Relaxed structures: R-3c LaAlO3(10-14) on R-3m Sr3V2O8(01-12)

1 cell of LaAlO3(10-14) on 1 of Sr3V2O8(01-12), with [1-210] along [2-1-10]; the film is strained by +4.3% and −1.5% in the plane and −0.1% along its normal. The learned potential PET-MAD placed the film on the substrate, for up to three pairs of terminations. DFT then relaxed up to 6 Å on each side of the interface, with the rest of the substrate held and the rest of the film rigid, and the same atoms of each slab alone.

The interface (14 Al, 14 La, 82 O, 15 Sr and 10 V atoms), relaxed in r2SCAN+rVV10:
135
Lattice="5.5787 0 0 0 7.4446 0 0 0 53.76" pbc="T T F"
O 2.36 3.59 6.519
Sr 0.087 2.87 7.164
O 2.171 6.241 7.288
V 2.671 4.713 7.744
O 4.346 4.606 8.293
O 4.302 1.287 8.558
O 1.396 1.446 8.678
Sr 0.252 6.611 8.87
O 1.559 4.33 9.035
V 2.868 1.159 9.492
O 2.737 7.092 10.27
Sr 0.032 2.867 10.515
O 2.99 2.358 10.715
O 5.512 5.378 11.056
Sr 2.805 4.876 11.301
O 0.037 0.682 11.53
V 0 6.603 12.256
O 1.395 3.368 12.914
O 4.183 3.368 12.914
Sr 2.789 1.174 13.075
O 1.395 6.424 13.235
O 4.183 6.424 13.235
V 0 3.189 13.894
O 0 1.658 14.629
Sr 2.789 4.953 14.834
O 0 4.414 15.093
O 2.789 0.024 15.412
Sr 0 6.93 15.671
O 2.789 2.78 15.876
V 2.789 1.248 16.611
O 1.394 5.458 17.27
O 4.185 5.458 17.27
Sr 0 3.264 17.43
O 1.394 1.07 17.591
O 4.185 1.07 17.591
V 2.789 5.28 18.249
O 2.789 3.748 18.984
Sr 0 7.043 19.189
O 2.789 6.504 19.449
O 0 2.114 19.767
Sr 2.789 1.576 20.027
O 0 4.87 20.232
V 0 3.339 20.967
O 1.395 0.104 21.626
O 4.183 0.104 21.626
Sr 2.789 5.354 21.786
O 1.395 3.16 21.946
O 4.183 3.16 21.946
V 0 7.37 22.605
O 0.065 5.825 23.282
Sr 2.775 1.645 23.557
O 0.009 1.136 23.834
O 2.759 4.127 24.114
Sr 0.022 3.658 24.335
O 3.062 6.872 24.448
V 2.884 5.391 25.266
O 1.537 1.887 26.093
O 4.318 5.094 26.124
Sr 5.442 7.357 26.093
O 4.222 2.284 26.238
O 1.439 5.359 26.174
V 2.884 1.708 27.135
O 3.245 0.101 27.498
Sr 0.315 3.833 27.665
O 2.37 2.368 28.692
O 5.069 2.161 29.122
O 5.019 5.668 29.165
La 3.919 0.255 29.995
O 0.935 0.204 30.23
Al 0.977 2.093 30.215
O 1.239 4.023 30.235
La 3.757 3.909 30.361
Al 0.844 5.816 30.374
O 2.556 5.955 31.363
O 2.481 1.969 31.482
O 5.297 2.218 31.661
O 5.33 5.71 31.8
La 1.044 0.27 32.879
Al 3.852 2.07 32.91
O 3.61 3.952 32.89
Al 3.817 5.842 32.914
O 4.013 0.236 32.953
La 1.047 3.936 32.971
O 2.315 5.934 34.133
O 5.239 2.234 34.242
O 2.446 1.972 34.261
O 5.091 5.666 34.376
O 0.834 0.226 35.587
La 3.843 0.226 35.588
Al 1.028 2.087 35.588
O 1.222 3.948 35.588
La 3.793 3.948 35.588
Al 1.029 5.81 35.588
O 5.127 2.204 36.842
O 2.509 5.927 36.842
O 2.337 1.963 37.003
O 5.299 5.686 37.002
La 1.004 0.219 38.256
O 4.012 0.219 38.256
Al 3.818 2.08 38.256
La 1.054 3.941 38.256
O 3.624 3.942 38.255
Al 3.818 5.802 38.256
O 5.298 2.198 39.51
O 2.337 5.919 39.51
O 2.509 1.957 39.67
O 5.126 5.678 39.671
O 0.834 0.212 40.923
La 3.843 0.212 40.924
Al 1.028 2.073 40.924
O 1.222 3.934 40.924
La 3.793 3.934 40.924
Al 1.029 5.795 40.924
O 5.078 2.178 42.119
O 2.557 5.902 42.119
O 2.309 1.964 42.38
O 5.327 5.688 42.381
La 0.995 0.207 43.578
O 3.973 0.204 43.602
Al 3.823 2.068 43.592
La 1.063 3.929 43.579
O 3.663 3.927 43.6
Al 3.813 5.79 43.593
O 5.361 2.151 44.682
O 2.273 5.871 44.683
O 2.521 1.985 45.163
O 5.113 5.706 45.168
Al 0.779 2.075 46.2
Al 1.279 5.797 46.202
O 0.92 0.194 46.311
La 3.858 0.19 46.301
O 1.138 3.915 46.313
La 3.779 3.91 46.301
O 4.852 2.105 47.254
O 2.783 5.829 47.257

The strained slab of R-3c LaAlO3(10-14) alone (14 Al, 14 La and 42 O atoms), relaxed in r2SCAN+rVV10:
70
Lattice="5.5787 0 0 0 7.4446 0 0 0 32" pbc="T T F"
O 2.788 2.05 6.994
O 4.872 5.772 6.994
O 0.948 0.231 7.944
La 3.861 0.235 7.938
O 1.133 3.953 7.944
La 3.798 3.957 7.938
Al 1.291 2.075 8.047
Al 0.789 5.797 8.047
O 5.12 2.159 9.072
O 2.54 5.881 9.071
O 2.282 2.005 9.566
O 5.378 5.727 9.566
O 3.981 0.22 10.641
O 3.678 3.943 10.641
La 1.014 0.22 10.666
Al 3.822 2.079 10.657
La 1.066 3.942 10.666
Al 3.837 5.802 10.657
O 5.343 2.183 11.861
O 2.315 5.905 11.861
O 2.571 1.966 12.131
O 5.088 5.688 12.131
O 0.846 0.212 13.331
La 3.855 0.211 13.332
Al 1.04 2.072 13.332
O 1.234 3.933 13.332
La 3.805 3.933 13.332
Al 1.04 5.795 13.332
O 5.138 2.189 14.586
O 2.52 5.912 14.586
O 2.349 1.948 14.747
O 5.31 5.671 14.747
La 1.016 0.204 16
O 4.023 0.204 16
Al 3.83 2.065 16
La 1.065 3.927 16
O 3.635 3.927 15.999
Al 3.829 5.787 16
O 5.309 2.183 17.254
O 2.349 5.904 17.254
O 2.521 1.942 17.415
O 5.138 5.663 17.415
O 0.846 0.197 18.667
La 3.855 0.197 18.668
Al 1.04 2.058 18.668
O 1.234 3.919 18.668
La 3.805 3.919 18.668
Al 1.04 5.781 18.668
O 5.09 2.163 19.863
O 2.569 5.887 19.863
O 2.321 1.949 20.125
O 5.339 5.673 20.125
La 1.006 0.193 21.322
O 3.984 0.189 21.346
Al 3.835 2.053 21.336
La 1.075 3.914 21.323
O 3.674 3.912 21.344
Al 3.824 5.775 21.337
O 5.372 2.136 22.426
O 2.285 5.856 22.427
O 2.533 1.97 22.908
O 5.125 5.692 22.913
Al 0.791 2.06 23.945
Al 1.29 5.782 23.946
La 3.87 0.175 24.046
La 3.791 3.895 24.045
O 0.932 0.179 24.055
O 1.149 3.9 24.057
O 4.864 2.091 24.998
O 2.794 5.814 25.001

The interface (14 Al, 14 La, 82 O, 15 Sr and 10 V atoms), relaxed in r2SCAN+rVV10:
135
Lattice="5.5787 0 0 0 7.4446 0 0 0 53.76" pbc="T T F"
O 2.36 3.59 6.533
Sr 0.087 2.87 7.178
O 2.171 6.241 7.302
V 2.671 4.713 7.758
O 4.346 4.606 8.307
O 4.302 1.287 8.572
O 1.396 1.446 8.691
Sr 0.252 6.611 8.884
O 1.559 4.33 9.049
V 2.868 1.159 9.506
O 2.737 7.092 10.284
Sr 0.032 2.867 10.529
O 2.99 2.358 10.729
O 5.512 5.378 11.07
Sr 2.805 4.876 11.315
O 0.037 0.682 11.544
V 0 6.603 12.269
O 1.395 3.368 12.928
O 4.183 3.368 12.928
Sr 2.789 1.174 13.088
O 1.395 6.424 13.249
O 4.183 6.424 13.249
V 0 3.189 13.908
O 0 1.658 14.642
Sr 2.789 4.953 14.848
O 0 4.414 15.107
O 2.789 0.024 15.425
Sr 0 6.93 15.685
O 2.789 2.78 15.89
V 2.789 1.248 16.625
O 1.394 5.458 17.284
O 4.185 5.458 17.284
Sr 0 3.264 17.444
O 1.394 1.07 17.605
O 4.185 1.07 17.605
V 2.789 5.28 18.263
O 2.789 3.748 18.998
Sr 0 7.043 19.203
O 2.789 6.504 19.463
O 0 2.114 19.781
Sr 2.789 1.576 20.041
O 0 4.87 20.246
V 0 3.339 20.981
O 1.395 0.104 21.64
O 4.183 0.104 21.64
Sr 2.789 5.354 21.8
O 1.395 3.16 21.96
O 4.183 3.16 21.96
V 0 7.37 22.619
O 5.527 5.807 23.256
Sr 2.804 1.644 23.56
O 5.57 1.117 23.869
O 2.825 4.13 24.126
Sr 5.566 3.661 24.323
O 2.562 6.872 24.444
V 2.713 5.4 25.272
O 4.078 1.968 26.111
O 1.274 5.123 26.135
O 1.387 2.295 26.212
O 4.153 5.356 26.191
Sr 0.133 7.379 26.232
V 2.723 1.768 27.13
O 2.443 0.15 27.486
Sr 5.309 3.825 27.629
O 3.214 2.499 28.686
O 0.496 1.989 29.004
O 0.551 5.79 29.075
La 1.745 0.215 29.995
O 4.318 0.175 30.148
Al 4.621 2.035 30.139
O 4.694 3.97 30.239
La 1.757 3.859 30.295
Al 4.753 5.832 30.307
O 3.063 5.681 31.319
O 3.162 2.165 31.48
O 0.357 1.939 31.559
O 0.291 5.955 31.716
O 1.6 3.932 32.821
O 1.999 0.212 32.899
La 4.511 0.246 32.859
Al 1.752 2.042 32.855
La 4.573 3.905 32.855
Al 1.78 5.82 32.86
O 3.279 5.656 34.076
O 0.338 1.958 34.161
O 3.133 2.215 34.219
O 0.502 5.906 34.309
La 1.802 0.215 35.526
O 4.371 0.215 35.525
Al 4.566 2.076 35.526
La 1.752 3.937 35.526
O 4.759 3.937 35.526
Al 4.566 5.799 35.526
O 0.467 1.959 36.78
O 3.085 5.682 36.78
O 3.257 2.199 36.941
O 0.295 5.923 36.941
O 1.97 0.222 38.194
La 4.541 0.222 38.194
Al 1.776 2.083 38.194
O 1.582 3.944 38.193
La 4.591 3.944 38.194
Al 1.777 5.805 38.194
O 0.296 1.966 39.448
O 3.256 5.688 39.448
O 3.085 2.208 39.609
O 0.468 5.929 39.609
La 1.802 0.229 40.863
O 4.371 0.229 40.861
Al 4.566 2.09 40.862
La 1.752 3.952 40.862
O 4.759 3.951 40.862
Al 4.566 5.813 40.862
O 0.5 1.977 42.072
O 3.154 5.685 42.184
O 0.374 5.928 42.187
O 3.268 2.221 42.295
O 1.987 0.234 43.509
La 4.504 0.219 43.492
Al 1.778 2.089 43.525
Al 1.763 5.82 43.527
O 1.627 3.951 43.569
La 4.538 3.978 43.557
O 0.264 1.958 44.657
O 0.326 5.955 44.727
O 3.176 5.744 44.962
O 3.127 2.166 45.05
Al 4.782 2.065 46.137
La 1.785 0.234 46.212
O 4.619 3.964 46.243
Al 4.812 5.847 46.168
La 1.692 3.96 46.253
O 4.354 0.222 46.359
O 0.736 2.063 47.176
O 0.759 5.846 47.228

The strained slab of R-3c LaAlO3(10-14) alone (14 Al, 14 La and 42 O atoms), relaxed in r2SCAN+rVV10:
70
Lattice="5.5787 0 0 0 7.4446 0 0 0 32" pbc="T T F"
O 0.751 2.026 6.963
O 0.735 5.809 7.018
O 4.358 0.204 7.844
La 1.711 3.912 7.912
O 4.611 3.91 7.944
La 1.795 0.198 7.962
Al 4.816 2.026 8.023
Al 4.788 5.807 8.05
O 3.123 5.702 9.129
O 3.174 2.133 9.209
O 0.327 1.915 9.46
O 0.259 5.913 9.534
O 1.622 3.922 10.615
La 4.533 3.902 10.625
O 1.991 0.195 10.67
La 4.513 0.209 10.695
Al 1.759 2.054 10.662
Al 1.776 5.784 10.663
O 3.271 5.649 11.888
O 0.371 1.938 12.001
O 3.152 2.192 11.999
O 0.502 5.9 12.116
La 1.799 0.201 13.333
O 4.369 0.2 13.332
Al 4.563 2.062 13.332
La 1.749 3.923 13.332
O 4.757 3.923 13.332
Al 4.563 5.784 13.332
O 0.464 1.944 14.587
O 3.083 5.668 14.586
O 3.255 2.185 14.747
O 0.293 5.909 14.748
O 1.967 0.208 16.001
La 4.538 0.208 16
Al 1.774 2.069 16.001
O 1.58 3.93 15.999
La 4.589 3.93 16.001
Al 1.774 5.791 16.001
O 0.293 1.952 17.255
O 3.254 5.674 17.255
O 3.082 2.193 17.416
O 0.465 5.915 17.415
La 1.799 0.215 18.669
O 4.369 0.215 18.668
Al 4.563 2.076 18.669
La 1.749 3.937 18.668
O 4.757 3.937 18.669
Al 4.563 5.799 18.669
O 0.498 1.963 19.878
O 3.152 5.671 19.991
O 0.372 5.914 19.993
O 3.266 2.207 20.102
O 1.985 0.22 21.316
La 4.501 0.205 21.298
Al 1.775 2.075 21.331
Al 1.761 5.806 21.333
O 1.625 3.937 21.376
La 4.535 3.963 21.363
O 0.261 1.944 22.463
O 0.324 5.941 22.533
O 3.174 5.73 22.768
O 3.125 2.152 22.856
Al 4.779 2.051 23.943
La 1.782 0.219 24.018
O 4.616 3.95 24.049
Al 4.809 5.833 23.974
La 1.69 3.946 24.059
O 4.352 0.208 24.165
O 0.734 2.049 24.982
O 0.756 5.832 25.035

The interface (14 Al, 14 La, 82 O, 15 Sr and 10 V atoms), relaxed in r2SCAN+rVV10:
135
Lattice="5.5787 0 0 0 7.4446 0 0 0 53.76" pbc="T T F"
O 2.36 3.59 6.501
Sr 0.087 2.87 7.146
O 2.171 6.241 7.27
V 2.671 4.713 7.726
O 4.346 4.606 8.275
O 4.302 1.287 8.54
O 1.396 1.446 8.66
Sr 0.252 6.611 8.852
O 1.559 4.33 9.017
V 2.868 1.159 9.474
O 2.737 7.092 10.252
Sr 0.032 2.867 10.497
O 2.99 2.358 10.697
O 5.512 5.378 11.038
Sr 2.805 4.876 11.284
O 0.037 0.682 11.512
V 0 6.603 12.238
O 1.395 3.368 12.896
O 4.183 3.368 12.896
Sr 2.789 1.174 13.057
O 1.395 6.424 13.217
O 4.183 6.424 13.217
V 0 3.189 13.876
O 0 1.658 14.611
Sr 2.789 4.953 14.816
O 0 4.414 15.075
O 2.789 0.024 15.394
Sr 0 6.93 15.653
O 2.789 2.78 15.858
V 2.789 1.248 16.593
O 1.394 5.458 17.252
O 4.185 5.458 17.252
Sr 0 3.264 17.412
O 1.394 1.07 17.573
O 4.185 1.07 17.573
V 2.789 5.28 18.231
O 2.789 3.748 18.966
Sr 0 7.043 19.171
O 2.789 6.504 19.431
O 0 2.114 19.749
Sr 2.789 1.576 20.009
O 0 4.87 20.214
V 0 3.339 20.949
O 1.395 0.104 21.608
O 4.183 0.104 21.608
Sr 2.789 5.354 21.768
O 1.395 3.16 21.929
O 4.183 3.16 21.929
V 0 7.37 22.587
O 5.512 5.823 23.26
Sr 2.809 1.645 23.534
O 5.57 1.135 23.817
O 2.81 4.129 24.092
Sr 5.562 3.658 24.32
O 2.506 6.879 24.435
V 2.695 5.395 25.245
O 4.043 1.894 26.069
O 1.269 5.098 26.114
O 4.146 5.366 26.142
Sr 0.145 7.358 26.089
O 1.346 2.292 26.241
V 2.701 1.729 27.119
O 2.335 0.129 27.516
Sr 5.255 3.856 27.652
O 3.2 2.43 28.655
O 0.507 5.729 29.103
O 0.496 2.238 29.188
La 1.629 0.307 29.993
O 4.609 0.27 30.22
Al 4.55 2.159 30.229
O 4.289 4.093 30.232
Al 4.718 5.881 30.346
La 1.787 3.984 30.364
O 2.994 2.022 31.415
O 3.057 6.029 31.441
O 0.17 2.291 31.738
O 0.296 5.774 31.71
La 4.497 0.312 32.875
Al 1.706 2.141 32.911
O 1.937 4.021 32.889
Al 1.71 5.915 32.916
O 1.519 0.312 32.958
La 4.499 4.027 32.972
O 3.208 2.047 34.153
O 3.107 6.014 34.245
O 0.321 5.737 34.259
O 0.423 2.316 34.353
La 1.697 0.309 35.587
O 4.705 0.309 35.587
Al 4.511 2.171 35.587
La 1.747 4.031 35.587
O 4.317 4.031 35.586
Al 4.511 5.892 35.587
O 3.031 2.054 36.841
O 0.412 5.775 36.841
O 0.241 2.295 37.002
O 3.203 6.016 37.002
O 1.528 0.316 38.254
La 4.537 0.316 38.255
Al 1.722 2.177 38.255
O 1.915 4.039 38.255
La 4.486 4.039 38.255
Al 1.722 5.9 38.255
O 3.202 2.06 39.509
O 0.241 5.783 39.509
O 0.413 2.301 39.67
O 3.03 6.024 39.67
La 1.697 0.323 40.923
O 4.705 0.323 40.923
Al 4.511 2.185 40.923
La 1.747 4.045 40.923
O 4.317 4.045 40.922
Al 4.511 5.907 40.923
O 0.368 2.308 42.206
O 3.077 6.029 42.208
O 3.141 2.062 42.29
O 0.304 5.783 42.287
O 1.541 0.316 43.599
La 4.532 0.334 43.583
Al 1.694 2.182 43.59
O 1.903 4.038 43.601
La 4.491 4.056 43.584
Al 1.749 5.904 43.59
O 0.2 2.279 44.728
O 3.242 6.003 44.726
O 3.044 2.077 45.131
O 0.399 5.799 45.123
Al 4.773 2.188 46.226
Al 4.246 5.91 46.224
La 1.677 0.297 46.295
O 4.635 0.299 46.338
La 1.763 4.022 46.294
O 4.389 4.026 46.338
O 0.705 2.222 47.276
O 2.735 5.944 47.274

The strained slab of R-3c LaAlO3(10-14) alone (14 Al, 14 La and 42 O atoms), relaxed in r2SCAN+rVV10:
70
Lattice="5.5787 0 0 0 7.4446 0 0 0 32" pbc="T T F"
O 2.736 2.12 6.975
O 0.689 5.842 6.975
La 1.677 0.312 7.942
O 4.61 0.308 7.921
La 1.747 4.034 7.942
O 4.394 4.031 7.921
Al 4.238 2.148 8.025
Al 4.765 5.87 8.025
O 0.396 2.249 9.11
O 3.029 5.972 9.11
O 3.236 2.061 9.521
O 0.189 5.784 9.521
O 1.535 0.296 10.645
O 1.89 4.018 10.644
La 4.518 0.285 10.664
Al 1.743 2.152 10.66
La 4.486 4.007 10.664
Al 1.682 5.874 10.66
O 3.068 2.022 12.042
O 0.29 2.272 11.953
O 0.357 5.744 12.042
O 3.135 5.995 11.952
La 1.688 0.289 13.332
O 4.696 0.289 13.332
Al 4.502 2.15 13.332
La 1.738 4.011 13.333
O 4.308 4.011 13.331
Al 4.502 5.872 13.332
O 3.022 2.034 14.586
O 0.403 5.755 14.586
O 0.232 2.275 14.747
O 3.193 5.996 14.747
O 1.518 0.296 15.999
La 4.527 0.296 16.001
Al 1.713 2.157 16
O 1.906 4.018 16
La 4.477 4.018 16
Al 1.712 5.88 16
O 3.192 2.04 17.255
O 0.232 5.763 17.254
O 0.404 2.281 17.415
O 3.021 6.004 17.415
La 1.688 0.303 18.668
O 4.696 0.303 18.669
Al 4.502 2.164 18.669
La 1.738 4.025 18.669
O 4.308 4.025 18.668
Al 4.502 5.886 18.669
O 3.132 2.041 20.036
O 0.359 2.288 19.951
O 0.295 5.762 20.032
O 3.068 6.009 19.953
O 1.532 0.296 21.344
La 4.522 0.314 21.329
Al 1.685 2.161 21.336
O 1.894 4.018 21.346
La 4.482 4.036 21.329
Al 1.74 5.884 21.335
O 0.19 2.259 22.473
O 3.233 5.983 22.471
O 3.034 2.057 22.876
O 0.39 5.779 22.869
La 1.667 0.277 24.041
Al 4.764 2.167 23.971
La 1.754 4.002 24.04
Al 4.237 5.89 23.969
O 4.626 0.279 24.083
O 4.38 4.006 24.083
O 0.696 2.202 25.021
O 2.726 5.924 25.019
